Relaxed surfaces of W3MoSe8 (P-6m2)

Miller indices refer to the conventional cell with roughly a = 3.3 Å, c = 29.4 Å. A slab's termination, or an adsorbate's site, needn't be the most stable one. Unless it was free, the lattice is the bulk crystal's, which may come from another functional.

A (0001) slab (1 Mo, 8 Se and 3 W atoms), relaxed in r2SCAN+rVV10 with the first 6 atoms held:
12
Lattice="3.2999 0 0 -1.6499 2.8578 0 0 0 37.7587" pbc="T T F"
Se 0 0 13.93
W 0 1.905 15.616
Se 0 0 17.301
Se 0 1.905 20.482
Mo 0 0 22.159
Se 0 1.905 23.836
Se 0 1.905 7.369
W 0 0 9.033
Se 0 1.905 10.698
Se 0 0 27.069
W 0 1.905 28.735
Se 0 0 30.399

A (0001) slab (2 Mo, 16 Se and 6 W atoms), relaxed in r2SCAN+rVV10 with the first 12 atoms held:
24
Lattice="3.2999 0 0 -1.6499 2.8578 0 0 0 63.9661" pbc="T T F"
Se 0 1.905 20.482
Mo 0 0 22.159
Se 0 1.905 23.836
Se 0 0 27.017
W 0 1.905 28.703
Se 0 0 30.389
Se 0 1.905 33.577
W 0 0 35.263
Se 0 1.905 36.949
Se 0 0 40.137
W 0 1.905 41.823
Se 0 0 43.509
Se 0 1.905 7.343
W 0 0 9.007
Se 0 1.905 10.672
Se 0 0 13.918
W 0 1.905 15.582
Se 0 0 17.247
Se 0 1.905 46.731
Mo 0 0 48.39
Se 0 1.905 50.048
Se 0 0 53.284
W 0 1.905 54.949
Se 0 0 56.613
